Relaxed point defects in PCu3S2Se2 (Fmm2)

Each is one defect in a periodic cell, named by the atoms that it adds and removes. Nearby atoms may have rearranged, and its site needn't be the most stable one. Unless it was free, the lattice is the bulk crystal's, which may come from another functional.

P in place of one Se atom (Cu18P7S12Se11, charge -1), relaxed in r2SCAN:
48
Lattice="-3.7419 7.6146 5.2598 -3.7419 7.6146 -5.2598 -7.4837 -7.6146 0" pbc="T T T"
S -9.507 -0.007 -4.04
S -9.203 3.813 -4.033
S -5.759 3.816 -4.015
S -5.444 7.631 -4.042
Cu -9.38 -1.911 -2.809
Cu -9.354 1.89 -2.843
Cu -5.649 1.894 -2.803
Cu -9.336 5.71 -2.801
Cu -5.584 5.736 -2.834
Cu -5.595 9.523 -2.814
Se -7.503 -1.849 -1.299
Se -7.511 1.824 -1.301
Se -11.233 1.99 -1.315
Se -3.753 2.007 -1.336
Se -11.231 5.631 -1.304
Se -3.756 5.644 -1.29
Se -7.481 5.789 -1.317
Se -7.48 9.449 -1.292
Cu -7.466 -3.953 -0.006
P -7.483 -0.016 0.007
P -11.223 3.808 0.02
P -3.735 3.801 0.009
P -7.474 7.616 0.016
P -11.216 11.424 0.002
Cu -11.209 0.013 0.101
Cu -3.712 0.033 0.088
Cu -7.475 3.814 0.095
Cu -11.216 7.638 0.084
Cu -7.473 11.458 0.077
S -5.749 0.01 1.232
S -12.953 3.786 1.235
S -9.498 3.78 1.245
S -5.467 3.807 1.237
S -2.016 3.821 1.228
S -9.215 7.596 1.239
S -9.194 0 1.256
S -5.756 7.663 1.255
Cu -5.586 5.733 2.424
Cu -9.382 -1.908 2.469
Cu -9.485 1.858 2.544
Cu -5.593 1.906 2.457
Cu -9.35 5.681 2.463
Cu -5.461 9.501 2.553
P -11.221 1.842 3.942
Se -7.495 2.003 3.93
Se -7.475 5.646 3.952
Se -3.766 5.809 3.957
P -11.21 0.138 5.155

P in place of one Cu atom (Cu17P7S12Se12, charge +2), loosely relaxed in r2SCAN:
48
Lattice="-3.7419 7.6146 5.2598 -3.7419 7.6146 -5.2598 -7.4837 -7.6146 0" pbc="T T T"
S -9.054 4.002 -4.155
S -5.721 3.857 -4.082
S -5.519 7.608 -4.065
S -9.499 0.04 -3.868
Cu -5.758 1.931 -2.868
Cu -5.598 5.717 -2.832
Cu -9.351 5.789 -2.769
Cu -5.471 9.477 -2.764
Cu -9.342 -1.893 -2.725
P -9.784 1.863 -2.717
Se -7.612 1.837 -1.375
Se -3.85 1.948 -1.368
Se -7.452 -1.854 -1.301
Se -3.752 5.572 -1.295
Se -7.467 5.815 -1.322
Se -7.458 9.457 -1.336
Se -11.228 5.684 -1.249
Se -11.385 1.69 -1.018
P -7.48 -0.057 0.027
Cu -3.777 -0.018 0.023
P -3.733 3.727 -0.014
Cu -7.466 3.812 0.046
P -7.475 7.637 -0.009
Cu -7.391 -3.858 0.113
P -11.191 3.879 0.08
Cu -7.443 11.418 0.083
Cu -11.251 7.73 0.186
Cu -3.725 7.275 0.338
S -5.753 0.044 1.201
S -5.458 3.753 1.204
S -1.983 3.753 1.224
S -12.944 3.852 1.248
S -9.198 7.622 1.214
S -9.155 -0.04 1.295
S -9.467 3.846 1.258
S -5.79 7.68 1.273
Cu -5.486 5.704 2.288
Cu -9.311 -1.992 2.446
Cu -9.326 1.918 2.425
Cu -5.598 1.895 2.485
Cu -9.3 5.742 2.467
Cu -5.688 9.593 2.486
Se -7.348 5.71 3.804
Se -11.242 1.845 3.904
Se -7.494 2.022 3.938
Se -3.724 5.788 3.937
P -7.39 3.928 5.15
P -3.878 7.627 5.168

P in place of one Cu atom (Cu17P7S12Se12, charge +1, atomic moments summing to 0.7 μB), relaxed in r2SCAN:
48
Lattice="-3.7419 7.6146 5.2598 -3.7419 7.6146 -5.2598 -7.4837 -7.6146 0" pbc="T T T"
S -5.702 3.845 -4.098
S -9.038 3.916 -4.124
S -5.557 7.551 -4.149
S -9.499 0.084 -3.892
Cu -5.773 1.948 -2.82
Cu -9.349 5.714 -2.777
Cu -5.579 5.7 -2.834
Cu -5.503 9.434 -2.848
Cu -9.342 -1.814 -2.727
P -10.017 1.806 -2.666
Se -3.821 1.92 -1.38
Se -7.461 -1.821 -1.279
Se -7.617 1.849 -1.314
Se -3.751 5.494 -1.272
Se -7.446 5.815 -1.316
Se -7.417 9.477 -1.315
Se -11.465 1.219 -1.159
Se -11.22 5.816 -1.238
P -7.453 0.004 0.025
Cu -3.844 -0.045 -0.007
P -3.711 3.67 -0.005
P -11.186 3.924 -0.008
P -7.466 7.633 0.005
Cu -7.374 -3.849 0.117
Cu -7.467 3.825 0.099
Cu -7.391 11.445 0.111
Cu -11.272 7.82 0.161
Cu -3.72 7.083 0.479
S -5.74 0.02 1.237
S -5.436 3.724 1.213
S -9.209 7.666 1.206
S -9.141 0.03 1.297
S -1.957 3.755 1.253
S -12.91 3.942 1.266
S -9.487 3.952 1.26
S -5.805 7.697 1.327
Cu -5.448 5.694 2.273
Cu -9.286 -1.934 2.422
Cu -9.346 2.012 2.385
Cu -5.55 1.877 2.513
Cu -9.325 5.817 2.505
Cu -5.645 9.67 2.46
Se -7.335 5.7 3.786
Se -11.231 1.854 3.893
Se -7.485 2.074 3.901
Se -3.701 5.791 3.914
P -3.887 7.625 5.145
P -7.4 3.943 5.156
